Relaxed point defects in SnSiO3 (P2/c)

Each is one defect in a periodic cell, named by the atoms that it adds and removes. Nearby atoms may have rearranged, and its site needn't be the most stable one. Unless it was free, the lattice is the bulk crystal's, which may come from another functional.

O in place of one Si atom (O73Si23Sn24, charge -5, atomic moments summing to 0.8 μB), relaxed in r2SCAN:
120
Lattice="6.6845 0 -11.2013 11.4915 -6.9651 -0.0916 -11.4915 -6.9651 0.0916" pbc="T T T"
O 6.703 -6.77 -11.102
O 10.738 -10.133 -10.806
Si 3.311 -4.92 -10.771
O 8.651 -8.528 -10.728
O 8.902 -1.577 -10.69
Si 3.526 -11.872 -10.596
O 10.92 -3.32 -10.509
Sn 14.86 -8.479 -10.295
O 2.629 -6.295 -10.24
O 14.26 -6.252 -10.177
O 12.745 -8.516 -10.146
Si -3.797 -7.621 -9.993
Si 7.688 -7.438 -9.999
Sn 3.477 -8.459 -9.884
O 1.404 -8.591 -9.676
Si 11.738 -9.671 -9.602
O 3.732 -3.957 -9.545
Sn 0.574 -6.398 -9.437
Sn 12.172 -6.246 -9.438
O 3.891 -10.913 -9.332
O 8.52 -6.292 -9.279
O 6.695 -1.661 -9.31
Sn 7.078 -10.632 -9.223
Si 0.342 -9.719 -9.205
Sn 6.867 -3.717 -9.163
O -3.297 -6.401 -9.062
O 6.789 -8.357 -8.962
O 0.993 -3.975 -8.842
O 1.112 -10.957 -8.501
O 10.809 -8.882 -8.498
O -0.704 -8.918 -8.228
O 8.872 -10.669 -8.119
O 3.013 -1.843 -8.068
O 8.789 -3.715 -7.969
O 3.232 -8.731 -7.689
O 1.626 -6.577 -7.623
O 13.176 -6.543 -7.645
Sn 2.806 -4.001 -7.634
Sn 9.37 -5.878 -7.458
Sn 2.976 -10.964 -7.406
Si 9.691 -9.46 -7.445
O 6.215 -10.556 -7.307
Sn -2.272 -6.176 -7.267
O 5.932 -3.675 -7.252
Si -1.9 -9.44 -7.213
O 8.751 -8.219 -7.005
Si 13.894 -7.815 -6.99
O -2.854 -8.218 -6.804
O 7.301 -5.928 -6.787
Sn 6.644 -8.095 -6.74
Si 2.365 -7.691 -6.737
Sn -5.482 -7.752 -6.446
O -4.182 -5.861 -6.297
Si 6.484 -4.67 -6.105
O -0.949 -3.026 -6.065
O 1.342 -1.802 -6.066
Si 6.602 -11.412 -5.967
O -1.013 -9.947 -5.926
O 1.307 -8.645 -5.925
O 3.6 -0.51 -5.892
O 3.366 -6.969 -5.709
O 7.763 -10.543 -5.165
O 5.254 -5.247 -5.227
O 7.553 -3.885 -5.167
O 5.325 -11.672 -5.052
Si 0.09 -2.199 -5.103
Si 0.04 -9.105 -5.005
O 10.933 -7.853 -4.551
O -5.632 -8.368 -4.475
Si 4.234 -6.305 -4.487
Sn 3.852 -2.178 -4.457
Sn 0.205 -5.583 -4.367
Sn 0.743 -12.311 -4.296
O -0.664 -7.813 -4.346
O -1.872 -5.361 -4.296
O 9.559 -5.42 -4.283
Sn 3.905 -10.394 -4.149
O 0.569 -10.137 -3.868
Sn 8.972 -7.478 -3.87
Si 8.494 -4.276 -3.886
O 0.544 -3.245 -3.942
O 5.106 -7.468 -3.81
Si -2.867 -4.191 -3.812
O 2.767 -12.053 -3.553
Sn -2.677 -7.87 -3.485
O 3.235 -5.538 -3.493
O -2.335 -9.915 -3.172
O -2.119 -3.016 -3.005
O -7.648 -7.68 -2.942
O -3.987 -4.921 -2.873
O 7.487 -4.994 -2.797
O 5.42 -10.172 -2.525
Sn -5.684 -7.938 -2.292
O 5.722 -3.041 -2.299
O 0.059 -12.185 -2.114
O -0.077 -5.292 -2.148
Sn 5.887 -7.869 -1.969
O 9.849 -7.32 -2.007
Sn -0.262 -3.026 -1.971
Si -5.215 -4.469 -1.911
O -1.657 -7.461 -1.76
Sn 0.184 -10.03 -1.728
Sn -8.331 -6.127 -1.66
O -6.176 -5.757 -1.736
Si 6.401 -4.367 -1.749
O 2.288 -10.061 -1.597
O 2.859 -3.196 -1.514
O 5.319 -5.528 -1.427
Sn 3.124 -5.35 -1.417
O 3.969 -7.99 -1.184
Si 10.679 -6.212 -1.222
Si -0.929 -6.219 -1.091
Si 3.095 -9.166 -0.54
O -6.982 -8.058 -0.542
O -4.463 -4.109 -0.486
O -2.03 -5.204 -0.432
O -4.19 -11.001 -0.307
Si 3.441 -2.275 -0.338
O -1.811 -12.234 -0.223
O -11.271 -6.939 -0.041

O in place of one Sn atom (O73Si24Sn23, charge +2), loosely relaxed in r2SCAN:
120
Lattice="6.6845 0 -11.2013 11.4915 -6.9651 -0.0916 -11.4915 -6.9651 0.0916" pbc="T T T"
O 6.709 -6.739 -11.062
O -0.037 -5.811 -11.099
O 8.735 -1.65 -11.035
O 10.801 -9.989 -10.79
O 8.602 -8.553 -10.83
O 10.981 -3.006 -10.847
Si 3.438 -11.731 -10.656
Si 3.515 -4.674 -10.62
Sn 14.926 -8.231 -10.157
O 14.131 -6.067 -10.182
Si -3.739 -7.598 -10.143
Si 7.685 -7.481 -10.007
O 12.836 -8.478 -9.929
O 2.859 -5.999 -9.945
Sn 3.531 -8.42 -9.818
O 1.296 -8.217 -9.826
Si 11.775 -9.65 -9.534
O -2.97 -6.362 -9.475
Sn 12.105 -6.188 -9.451
O 4.025 -3.638 -9.495
O 3.839 -10.733 -9.423
Si 0.311 -9.488 -9.434
Sn 7.112 -10.628 -9.337
O 8.515 -6.345 -9.263
Sn 0.954 -6.066 -9.277
Sn 7.098 -3.768 -9.281
O 7.005 -1.556 -9.079
O 6.807 -8.445 -9.002
O 0.962 -4.048 -8.874
O 1.103 -10.75 -8.799
O -0.765 -8.883 -8.368
O 10.826 -8.926 -8.405
O 8.971 -10.809 -8.098
O 8.812 -3.752 -7.967
O 3.297 -1.57 -7.805
O 3.06 -8.654 -7.69
O 13.084 -6.453 -7.655
Sn -2.027 -6.018 -7.738
Sn 2.815 -10.907 -7.5
Sn 3.535 -3.696 -7.453
O 6.273 -10.561 -7.408
Si 9.733 -9.558 -7.375
O 1.463 -6.504 -7.429
Sn 9.364 -6.047 -7.419
O 5.914 -3.82 -7.384
Si -1.819 -9.482 -7.274
O 8.707 -8.377 -6.952
Sn -4.813 -8.033 -6.859
Si 13.854 -7.625 -6.877
O -4.023 -5.958 -6.906
Sn 6.577 -8.251 -6.787
O -2.706 -8.195 -6.821
O 7.313 -6.027 -6.765
Si 2.266 -7.661 -6.648
Si 6.65 -11.68 -6.304
Si 6.494 -4.76 -6.165
O -0.959 -10.005 -5.983
O -0.899 -3.106 -5.981
O 1.361 -1.701 -6.017
O 1.236 -8.569 -5.763
O 14.792 -6.972 -5.75
O 5.294 -12.248 -5.654
O 3.293 -6.961 -5.631
O 5.217 -5.241 -5.288
O 7.601 -10.973 -5.179
O 7.507 -3.877 -5.235
Si 0.142 -2.215 -5.08
Si 0.001 -9.213 -4.933
Si -7.134 -6.231 -4.597
O 10.857 -7.926 -4.485
Si 4.251 -6.308 -4.501
Sn -0.152 -5.875 -4.389
Sn 11.657 -5.674 -4.411
O 9.496 -5.488 -4.33
O -0.81 -7.977 -4.196
O -2.313 -5.929 -4.083
O -6.157 -7.375 -4.002
Si 8.417 -4.328 -3.947
O 0.772 -3.177 -3.903
O 0.536 -10.276 -3.842
Sn 8.821 -7.729 -3.831
O 5.089 -7.432 -3.751
Si -3.12 -4.524 -3.751
Sn 3.149 -3.253 -3.787
O 3.628 -12.299 -3.586
Sn 3.591 -10.249 -3.58
O 3.309 -5.402 -3.482
O -2.41 -9.964 -3.214
Sn -2.722 -7.95 -3.211
O -2.145 -3.371 -3.196
O 7.415 -5.06 -2.879
O -4.257 -5.025 -2.697
O 5.71 -3.051 -2.521
O 5.302 -10.242 -2.199
Sn -5.615 -7.98 -2.231
O -0.168 -5.461 -2.228
O -0.067 -12.351 -2.126
O 9.662 -7.417 -1.995
Sn -0.377 -3.189 -1.995
Sn 5.927 -7.814 -1.929
Si 6.376 -4.353 -1.829
Sn 0.189 -10.231 -1.736
O 2.427 -10.083 -1.686
O 2.739 -3.341 -1.733
O -1.794 -7.516 -1.531
Si -5.215 -4.406 -1.55
O -7.412 -8.033 -1.408
O 5.306 -5.503 -1.427
O 3.918 -7.887 -1.232
Si 10.497 -6.305 -1.206
Sn 3.19 -5.662 -1.218
Si -0.962 -6.245 -1.018
O -5.791 -5.922 -1.006
Si 3.305 -2.216 -0.689
Si 3.132 -9.139 -0.548
O -4.223 -10.857 -0.439
O -1.945 -5.1 -0.391
O -1.933 -12.22 -0.272
O -4.281 -3.875 -0.327
O -0.049 -0.083 -0.044

O in place of one Sn atom (O73Si24Sn23, charge -2), loosely relaxed in r2SCAN:
120
Lattice="6.6845 0 -11.2013 11.4915 -6.9651 -0.0916 -11.4915 -6.9651 0.0916" pbc="T T T"
O 6.654 -6.966 -11.178
O 6.636 -0.032 -11.185
O 10.791 -10.161 -10.796
O 10.942 -2.953 -10.806
Si 3.391 -11.774 -10.693
O 8.705 -8.554 -10.729
Si 3.467 -4.817 -10.691
O 8.646 -1.655 -10.671
O -0.371 -6.396 -10.608
Sn 14.878 -8.325 -10.29
O 14.135 -6.11 -10.155
O 12.83 -8.61 -10.033
Si 7.637 -7.541 -10.025
Sn 3.584 -8.476 -9.949
Si -3.889 -7.546 -9.928
O 2.867 -6.11 -9.897
O 1.454 -8.402 -9.754
Si 11.792 -9.771 -9.586
O 3.925 -3.714 -9.591
O 3.84 -10.774 -9.476
Sn 12.093 -6.21 -9.47
Si 0.36 -9.56 -9.421
Sn 7.069 -10.722 -9.277
O 8.316 -6.308 -9.256
Sn 7.033 -3.705 -9.255
O -3.223 -6.285 -9.208
Sn 0.936 -6.189 -9.232
O 6.792 -8.496 -8.972
O 1.011 -4.133 -8.857
O 6.774 -1.499 -8.916
O 1.08 -10.88 -8.795
O 10.859 -9.006 -8.47
O -0.661 -8.907 -8.327
O 8.897 -10.78 -8.029
O 8.845 -3.751 -8.003
O 3.175 -1.724 -7.915
O 3.225 -8.713 -7.749
O 13.022 -6.575 -7.66
Sn -2.062 -6.027 -7.55
Sn 3.373 -3.818 -7.559
Sn 2.903 -10.921 -7.543
Sn 9.314 -6.039 -7.47
O 6.116 -10.794 -7.392
Si 9.747 -9.54 -7.409
O 1.508 -6.632 -7.41
O 5.944 -3.852 -7.379
Si -1.754 -9.514 -7.283
O 8.768 -8.308 -7.018
O -2.68 -8.251 -6.874
Si 13.874 -7.717 -6.936
Sn 6.641 -8.238 -6.695
Si 2.417 -7.753 -6.682
O 7.274 -6.061 -6.674
Sn -4.761 -8.111 -6.581
O -4.038 -6.041 -6.61
Si 6.622 -11.705 -6.156
Si 6.475 -4.747 -6.113
O -0.875 -10.024 -6
O -0.865 -3.044 -6.025
O 3.568 -0.094 -5.963
O 1.458 -1.721 -5.904
O 1.462 -8.771 -5.83
O 3.477 -7.026 -5.725
O 5.358 -12.228 -5.289
O 7.645 -10.812 -5.241
O 5.173 -5.131 -5.237
O 7.543 -3.871 -5.23
Si 0.134 -9.211 -4.982
Si 0.163 -2.221 -5.041
Si -7.295 -6.266 -4.589
O 10.894 -7.895 -4.506
Si 4.258 -6.292 -4.475
Sn 11.602 -5.668 -4.488
O -0.608 -7.915 -4.366
Sn 0.221 -5.697 -4.398
O -1.874 -5.479 -4.413
O 9.461 -5.521 -4.332
O 3.035 -12.367 -3.989
Si -2.881 -4.334 -3.895
Si 8.449 -4.324 -3.909
O 0.614 -3.27 -3.895
O 0.603 -10.264 -3.843
Sn 8.832 -7.885 -3.768
O 5.254 -7.337 -3.803
Sn -2.689 -7.947 -3.621
O -6.595 -7.359 -3.629
O 3.175 -5.601 -3.507
Sn 4.009 -2.338 -3.483
Sn 3.648 -10.476 -3.351
O -2.249 -10.027 -3.203
O -2.111 -3.081 -3.211
O 7.365 -4.952 -2.861
O -3.909 -5.006 -2.815
O 6.258 -9.68 -2.623
O 5.726 -2.883 -2.48
O -0.102 -5.408 -2.182
O -0.087 -12.35 -2.138
O 9.736 -7.475 -1.975
O -6.461 -4.914 -1.99
Sn 6.021 -7.707 -1.938
Si -5.014 -4.167 -1.938
Sn -0.177 -3.188 -1.943
Sn 0.025 -10.197 -1.812
O -1.81 -7.484 -1.826
Si 6.281 -4.241 -1.844
O 2.352 -10.184 -1.581
O -7.895 -8.18 -1.485
Sn 3.043 -5.633 -1.422
O 5.149 -5.315 -1.441
O 2.411 -3.481 -1.401
O 4.025 -8.117 -1.284
Sn -6.1 -6.994 -1.291
Si 10.509 -6.315 -1.209
Si -0.974 -6.326 -1.129
Si 3.142 -9.221 -0.52
Si 3.043 -2.306 -0.498
O -4.29 -10.877 -0.412
O -1.937 -5.237 -0.37
O -4.375 -4.156 -0.416
O -1.988 -12.249 -0.326

O in place of one Sn atom (O73Si24Sn23, charge -4), loosely relaxed in r2SCAN:
120
Lattice="6.6845 0 -11.2013 11.4915 -6.9651 -0.0916 -11.4915 -6.9651 0.0916" pbc="T T T"
O 8.01 -11.012 -11.151
O 6.733 -0.046 -11.195
O 8.766 -8.351 -10.981
O 10.918 -9.999 -10.905
O 8.647 -1.827 -10.765
Si 3.505 -11.727 -10.66
Si 3.398 -4.721 -10.707
O 10.916 -3.198 -10.72
O 2.643 -6.052 -10.171
Sn 14.919 -8.264 -10.129
Si 7.627 -7.568 -10.116
O 14.241 -6.043 -10.091
O 12.835 -8.395 -10.003
Sn 3.478 -8.328 -10.014
Si -3.794 -7.664 -9.979
O 1.384 -8.471 -9.81
Si 11.803 -9.572 -9.602
O 3.907 -10.653 -9.506
O 3.84 -3.757 -9.48
Sn 7.147 -11.42 -9.443
Si 0.356 -9.652 -9.377
Sn 0.633 -6.176 -9.383
Sn 12.165 -6.017 -9.357
O 8.313 -6.367 -9.289
Sn 7.096 -3.836 -9.271
O 6.802 -8.601 -9.174
O -3.021 -6.479 -9.21
O 6.802 -1.577 -9.001
O 1.076 -3.867 -8.825
O 1.128 -10.894 -8.703
O 10.719 -8.939 -8.547
O -0.705 -8.931 -8.347
O 8.955 -10.942 -8.093
O 8.919 -3.857 -8.057
O 3.184 -1.63 -7.845
O 3.286 -8.621 -7.723
O 1.703 -6.467 -7.583
O 13.015 -6.515 -7.557
Sn 2.896 -3.845 -7.583
Sn 3.336 -10.794 -7.456
Si 9.679 -9.63 -7.488
Sn 9.336 -6.183 -7.501
O 6.156 -3.758 -7.36
Si -1.792 -9.568 -7.303
Sn -2.096 -6.083 -7.339
O 8.637 -8.472 -7.053
Sn 6.479 -8.406 -7.067
O 5.719 -10.682 -6.958
O -2.81 -8.379 -6.885
Si 13.85 -7.669 -6.852
Sn -4.907 -8.234 -6.715
Si 2.397 -7.632 -6.735
O 7.382 -6.058 -6.716
O -4.177 -5.986 -6.696
Si 6.598 -4.765 -6.163
O -0.88 -3.102 -6.122
Si 6.5 -11.743 -6.022
O -0.919 -10.023 -6.002
O 1.331 -8.604 -5.972
O 1.414 -1.788 -5.97
O 3.42 -0.07 -5.721
O 3.359 -6.981 -5.606
O 5.28 -5.229 -5.335
O 7.591 -10.845 -5.182
O 7.588 -3.903 -5.189
Si 0.111 -2.271 -5.113
Si 0.137 -9.209 -5.034
O -6.033 -5.524 -4.932
O 10.863 -7.954 -4.58
Si 4.369 -6.321 -4.514
Sn 0.129 -5.795 -4.368
O -1.924 -5.475 -4.376
Sn 0.315 -12.493 -4.289
O -0.622 -7.965 -4.312
Si -7.313 -6.372 -4.341
O 9.601 -5.48 -4.336
O 0.755 -10.32 -4.04
O 0.574 -3.309 -3.954
O 5.256 -7.468 -3.851
Si 8.524 -4.342 -3.905
Sn 3.601 -10.225 -3.756
Sn 8.906 -7.715 -3.847
Si -2.929 -4.333 -3.847
O 3.229 -12.263 -3.7
Sn -2.739 -8.001 -3.574
Sn 3.813 -3.033 -3.648
O -6.8 -7.608 -3.44
O 3.535 -5.449 -3.408
O -2.326 -10.013 -3.15
O -2.153 -3.075 -3.181
O 7.483 -5.098 -2.878
O -3.957 -4.968 -2.758
O 5.553 -10.096 -2.543
O 5.59 -3.227 -2.509
O -0.169 -5.377 -2.202
O 0.018 -12.326 -2.134
Sn 6.101 -7.944 -2.042
O 9.805 -7.416 -1.999
Sn -0.301 -3.146 -2.029
O 2.597 -9.889 -1.913
O -1.922 -7.389 -1.795
Si -5.13 -4.372 -1.773
Si 6.411 -4.427 -1.837
O 2.829 -3.071 -1.762
Sn -5.622 -7.57 -1.677
Sn 0.357 -10.166 -1.528
O -6.084 -5.565 -1.358
O 4.104 -7.876 -1.271
Sn 3.367 -5.771 -1.258
O 5.461 -5.636 -1.339
Si 10.616 -6.287 -1.215
Si -1.042 -6.262 -1.117
O -7.397 -7.852 -0.688
Si 3.23 -9.112 -0.632
O -4.179 -10.901 -0.459
O -4.267 -3.825 -0.466
Si 3.289 -2.212 -0.466
O -1.87 -12.232 -0.287
O -1.956 -5.137 -0.343
O -0.056 -6.887 -0.003

O in place of one Sn atom (O73Si24Sn23, charge +1, atomic moments summing to 0.8 μB), loosely relaxed in r2SCAN:
120
Lattice="6.6845 0 -11.2013 11.4915 -6.9651 -0.0916 -11.4915 -6.9651 0.0916" pbc="T T T"
O 6.658 -6.828 -11.112
O -0.06 -5.729 -11.066
O 8.677 -1.685 -10.983
O 10.808 -9.984 -10.792
O 8.593 -8.577 -10.823
O 10.958 -3.012 -10.82
Si 3.408 -11.704 -10.696
Si 3.524 -4.669 -10.625
O 14.131 -6.033 -10.163
Sn 14.905 -8.203 -10.147
Si -3.783 -7.6 -10.109
Si 7.642 -7.513 -10.031
O 12.82 -8.447 -9.918
Sn 3.484 -8.349 -9.925
O 2.837 -5.981 -9.945
O 1.26 -8.182 -9.831
O 3.843 -10.676 -9.503
Si 11.766 -9.627 -9.533
O -2.994 -6.372 -9.452
O 4.038 -3.645 -9.487
Si 0.307 -9.472 -9.431
Sn 12.12 -6.163 -9.399
Sn 7.064 -10.654 -9.329
O 8.446 -6.359 -9.28
Sn 0.921 -6.026 -9.272
Sn 7.052 -3.748 -9.266
O 6.776 -8.473 -9.006
O 6.945 -1.535 -9.038
O 0.97 -4.014 -8.863
O 1.121 -10.717 -8.789
O -0.768 -8.86 -8.371
O 10.799 -8.917 -8.413
O 8.944 -10.806 -8.097
O 8.807 -3.739 -7.976
O 3.138 -8.589 -7.762
O 3.285 -1.584 -7.791
Sn -2.042 -6.016 -7.725
O 13.096 -6.461 -7.612
Sn 2.894 -10.829 -7.55
Sn 3.516 -3.705 -7.453
O 6.225 -10.601 -7.386
Si 9.709 -9.554 -7.383
O 1.476 -6.486 -7.427
Sn 9.333 -6.059 -7.45
Si -1.808 -9.482 -7.278
O 5.93 -3.78 -7.341
O 8.683 -8.372 -6.967
O -2.69 -8.187 -6.832
Sn 6.556 -8.245 -6.785
Sn -4.796 -8.021 -6.776
Si 13.858 -7.64 -6.839
O 7.302 -6.013 -6.76
O -4 -5.946 -6.838
Si 2.318 -7.647 -6.691
Si 6.641 -11.678 -6.249
Si 6.515 -4.734 -6.138
O -0.925 -10.008 -6.007
O -0.925 -3.103 -5.992
O 1.356 -1.727 -6.002
O 1.333 -8.647 -5.859
O 5.319 -12.296 -5.579
O 3.321 -6.947 -5.646
O 3.328 -0.051 -5.624
O 5.244 -5.226 -5.253
O 7.57 -10.901 -5.154
O 7.548 -3.87 -5.209
Si 0.128 -2.239 -5.068
Si 0.078 -9.211 -4.993
O 10.843 -7.931 -4.503
Si -7.132 -6.271 -4.527
Si 4.283 -6.325 -4.496
Sn -0.024 -5.791 -4.379
Sn 11.624 -5.739 -4.445
O 9.494 -5.54 -4.359
O -0.7 -7.951 -4.292
O -2.143 -5.716 -4.177
O 0.588 -10.265 -3.877
O -6.201 -7.416 -3.881
Si 8.469 -4.357 -3.928
O 0.668 -3.224 -3.889
Sn 8.807 -7.838 -3.794
O 5.119 -7.468 -3.774
Si -3.067 -4.44 -3.759
Sn 3.445 -3.233 -3.669
O 3.587 -12.307 -3.573
Sn 3.542 -10.264 -3.571
Sn -2.675 -7.99 -3.421
O 3.377 -5.421 -3.447
O -2.277 -10.048 -3.177
O -2.199 -3.212 -3.15
O 7.413 -5.063 -2.885
O -4.169 -5.02 -2.687
O 5.543 -3.167 -2.558
O -0.097 -12.353 -2.152
O 5.35 -10.236 -2.236
O -0.136 -5.412 -2.204
Sn -5.602 -8.012 -2.08
O 9.676 -7.451 -1.978
Sn -0.33 -3.168 -1.984
Sn 5.928 -7.883 -1.94
Si 6.324 -4.41 -1.855
Sn 0.091 -10.209 -1.814
O 2.421 -10.125 -1.687
O -1.801 -7.487 -1.692
O 2.71 -3.382 -1.695
Si -5.169 -4.4 -1.567
O -7.494 -8.066 -1.387
O 5.306 -5.589 -1.406
O 3.905 -7.93 -1.253
Si 10.482 -6.303 -1.216
Sn 3.18 -5.735 -1.214
Si -0.982 -6.263 -1.076
O -5.841 -5.856 -0.99
Si 3.105 -9.173 -0.558
Si 3.247 -2.244 -0.648
O -4.287 -10.859 -0.474
O -1.95 -5.135 -0.386
O -1.976 -12.209 -0.323
O -4.263 -3.851 -0.323
O 11.428 -7.007 -0.113

O in place of one Sn atom (O73Si24Sn23, charge -3, atomic moments summing to 0.8 μB), loosely relaxed in r2SCAN:
120
Lattice="6.6845 0 -11.2013 11.4915 -6.9651 -0.0916 -11.4915 -6.9651 0.0916" pbc="T T T"
O 7.696 -10.976 -11.06
O 6.566 -6.998 -11.126
O 8.778 -8.386 -10.978
O 10.903 -10.006 -10.878
O 8.661 -1.83 -10.756
Si 3.503 -11.747 -10.662
Si 3.432 -4.721 -10.694
O 10.924 -3.2 -10.723
Sn 14.906 -8.266 -10.152
Sn 3.418 -8.235 -10.101
Si 7.639 -7.644 -10.097
O 2.67 -6.051 -10.143
O 14.219 -6.06 -10.096
O 12.79 -8.349 -10.002
Si -3.783 -7.647 -9.982
O 1.336 -8.409 -9.86
Si 11.784 -9.551 -9.586
O 3.95 -10.714 -9.489
O 3.873 -3.763 -9.465
Si 0.349 -9.607 -9.402
Sn 0.613 -6.111 -9.41
Sn 12.154 -6.096 -9.4
Sn 7.061 -3.795 -9.28
Sn 7.089 -11.004 -9.216
O -3.022 -6.471 -9.206
O 8.264 -6.452 -9.231
O 6.901 -8.764 -9.127
O 6.8 -1.573 -9.009
O 1.086 -3.835 -8.83
O 1.172 -10.826 -8.714
O 10.709 -8.913 -8.524
O -0.707 -8.925 -8.351
O 8.921 -10.878 -8.099
O 8.914 -3.86 -8.065
O 3.161 -1.621 -7.871
O 3.212 -8.564 -7.803
Sn 3.054 -10.74 -7.56
O 13.003 -6.501 -7.572
O 1.637 -6.415 -7.577
Sn 2.903 -3.828 -7.575
Sn 9.337 -6.13 -7.492
Si 9.685 -9.599 -7.445
Sn -2.07 -6.148 -7.394
Si -1.787 -9.575 -7.309
O 6.166 -3.736 -7.348
O 6.126 -10.639 -7.191
O 8.654 -8.447 -6.969
O -2.792 -8.375 -6.893
Sn 6.531 -8.335 -6.938
Si 13.851 -7.653 -6.863
Si 2.364 -7.588 -6.769
Sn -4.902 -8.231 -6.712
O 7.373 -6.053 -6.688
O -4.109 -6.015 -6.687
Si 6.628 -11.718 -6.071
Si 6.595 -4.743 -6.148
O -0.856 -3.118 -6.118
O -0.905 -10.038 -6.018
O 1.331 -8.602 -6
O 1.428 -1.771 -5.959
O 3.443 -0.04 -5.769
O 3.354 -6.957 -5.649
O 5.266 -5.201 -5.333
O 5.4 -12.306 -5.208
O 7.666 -10.853 -5.151
O 7.594 -3.899 -5.173
Si 0.148 -9.218 -5.051
Si 0.131 -2.278 -5.101
O 10.861 -7.965 -4.588
Si 4.358 -6.317 -4.539
Si -7.255 -6.3 -4.431
Sn 0.297 -12.524 -4.29
O -0.612 -7.984 -4.315
Sn 0.144 -5.827 -4.325
O -1.905 -5.519 -4.283
O 9.587 -5.507 -4.342
O 0.772 -10.325 -4.053
O 5.258 -7.462 -3.888
Si 8.526 -4.361 -3.891
O 0.591 -3.31 -3.936
Sn 8.92 -7.747 -3.816
Si -2.907 -4.363 -3.783
O 3.264 -12.254 -3.735
Sn 3.55 -10.219 -3.732
Sn -2.73 -8.022 -3.567
O -6.605 -7.482 -3.568
Sn 3.77 -3.12 -3.613
O 3.525 -5.447 -3.423
O -2.293 -10.042 -3.139
O -2.133 -3.109 -3.112
O 7.48 -5.108 -2.864
O -3.992 -4.991 -2.745
O 5.532 -10.123 -2.503
O 5.565 -3.259 -2.504
O 0.003 -12.289 -2.137
Sn 6.093 -7.97 -2.071
O -0.099 -5.435 -2.136
O 9.85 -7.422 -2.005
Sn -0.263 -3.171 -1.991
O 2.555 -10.018 -1.831
O -1.911 -7.415 -1.787
Si 6.396 -4.449 -1.824
Sn -5.624 -7.58 -1.723
Si -5.137 -4.387 -1.73
O 2.787 -3.216 -1.713
Sn 0.263 -10.141 -1.592
O 4.072 -7.927 -1.342
Sn 3.339 -5.782 -1.254
O 5.438 -5.66 -1.332
O -6.06 -5.586 -1.255
Si 10.635 -6.281 -1.205
Si -1.022 -6.308 -1.086
O -7.454 -7.925 -0.861
Si 3.231 -9.143 -0.645
Si 3.265 -2.259 -0.487
O -4.197 -10.918 -0.442
O -4.239 -3.827 -0.447
O -1.887 -12.268 -0.286
O -1.932 -5.166 -0.327
O 0.081 -0.054 -0.018

Si in place of one O atom (O71Si25Sn24, charge +2), loosely relaxed in r2SCAN:
120
Lattice="6.6845 0 -11.2013 11.4915 -6.9651 -0.0916 -11.4915 -6.9651 0.0916" pbc="T T T"
O 6.708 -13.833 -11.132
O 6.637 -6.881 -11.141
O 8.608 -8.628 -10.855
O 10.987 -2.923 -10.88
O 8.723 -1.573 -10.927
O 10.879 -9.996 -10.751
Si 1.344 -6.961 -10.827
Si 3.448 -4.774 -10.798
Si 3.443 -11.708 -10.688
O 2.796 -6.258 -10.463
Sn 14.888 -8.182 -10.166
O 14.183 -6.052 -10.172
Si 7.639 -7.568 -10.063
Si -3.782 -7.569 -9.984
O 1.508 -8.412 -9.945
O 12.784 -8.313 -9.929
Sn 4.058 -8.57 -9.663
Si 0.355 -9.515 -9.464
Si 11.775 -9.489 -9.481
O 3.863 -3.97 -9.47
O 3.865 -10.725 -9.438
Sn 12.108 -6.107 -9.442
O 8.446 -6.418 -9.304
Sn 7.125 -3.834 -9.316
Sn 7.178 -10.795 -9.237
O -3.034 -6.438 -9.122
O 6.867 -1.625 -9.084
O 6.766 -8.513 -9.017
O 1.095 -10.776 -8.786
Sn 0.167 -5.723 -8.682
O 1.082 -3.775 -8.695
O -0.676 -8.809 -8.403
O 10.728 -8.844 -8.41
O 8.975 -3.805 -8.139
O 8.949 -10.816 -8.003
O 3.215 -1.561 -7.829
O 3.242 -8.648 -7.691
O 1.732 -6.408 -7.565
O 13.112 -6.376 -7.637
Sn 2.797 -10.898 -7.463
Sn 9.381 -6.095 -7.487
Sn 3.081 -3.781 -7.543
Si -1.76 -9.515 -7.36
O 6.185 -3.718 -7.353
O 6.183 -10.618 -7.343
Si 9.697 -9.539 -7.338
Sn -2.304 -6.189 -7.197
O -2.816 -8.364 -6.884
O 8.683 -8.359 -6.902
Si 13.862 -7.571 -6.863
Sn -5.014 -8.359 -6.816
O 7.363 -6.026 -6.752
Sn 6.587 -8.229 -6.738
Si 2.407 -7.6 -6.723
O -4.282 -6.03 -6.622
Si 6.534 -11.636 -6.129
O -0.871 -9.996 -6.075
Si 6.609 -4.726 -6.138
O -0.867 -3.061 -5.987
O 1.368 -1.632 -5.982
O 1.341 -8.57 -5.947
O 3.338 -13.86 -5.665
O 3.388 -6.938 -5.634
O 5.19 -12.044 -5.32
O 5.306 -5.193 -5.285
O 7.637 -3.88 -5.178
O 7.585 -10.857 -5.14
Si 0.113 -9.169 -5.06
Si 0.163 -2.198 -5.044
Si 4.338 -6.268 -4.506
Si -7.175 -6.237 -4.462
O -0.685 -7.914 -4.375
O 10.873 -7.916 -4.442
Sn 0.011 -5.762 -4.42
Sn 11.631 -5.748 -4.447
O 9.521 -5.586 -4.333
O -2.106 -5.657 -4.162
O 0.625 -10.191 -3.916
O -6.256 -7.404 -3.865
Si 8.531 -4.381 -3.894
O 0.742 -3.194 -3.891
Sn 8.835 -7.855 -3.701
O 5.129 -7.426 -3.749
Si -3.067 -4.41 -3.734
Sn 3.346 -3.211 -3.727
Sn 3.59 -10.124 -3.647
Sn -2.684 -7.919 -3.567
O 3.415 -5.365 -3.47
O 3.502 -12.356 -3.405
O -2.155 -10.098 -3.139
O -2.178 -3.195 -3.114
O 7.449 -5.035 -2.851
O -4.195 -5.04 -2.726
O 5.485 -10.045 -2.478
O 5.6 -3.107 -2.537
O -0.098 -12.335 -2.165
O -0.074 -5.444 -2.233
Sn -5.473 -8.044 -2.136
Sn 6.008 -7.883 -1.954
Sn -0.208 -10.156 -1.95
O 9.745 -7.465 -1.885
Sn -0.302 -3.204 -1.948
O -1.81 -7.485 -1.769
Si 6.358 -4.367 -1.834
O 2.68 -10.168 -1.706
Si -5.336 -4.42 -1.693
O 2.699 -3.268 -1.715
O -7.534 -7.926 -1.415
O 5.324 -5.523 -1.387
O 3.975 -7.884 -1.183
Si 10.544 -6.279 -1.173
Sn 3.226 -5.711 -1.224
Si -0.97 -6.286 -1.131
Sn -7.827 -5.635 -1.047
Si 3.227 -2.153 -0.662
Si 3.18 -9.155 -0.546
O -1.919 -5.097 -0.493
O -4.25 -10.844 -0.44
O -4.368 -3.924 -0.415
O -1.933 -12.163 -0.32
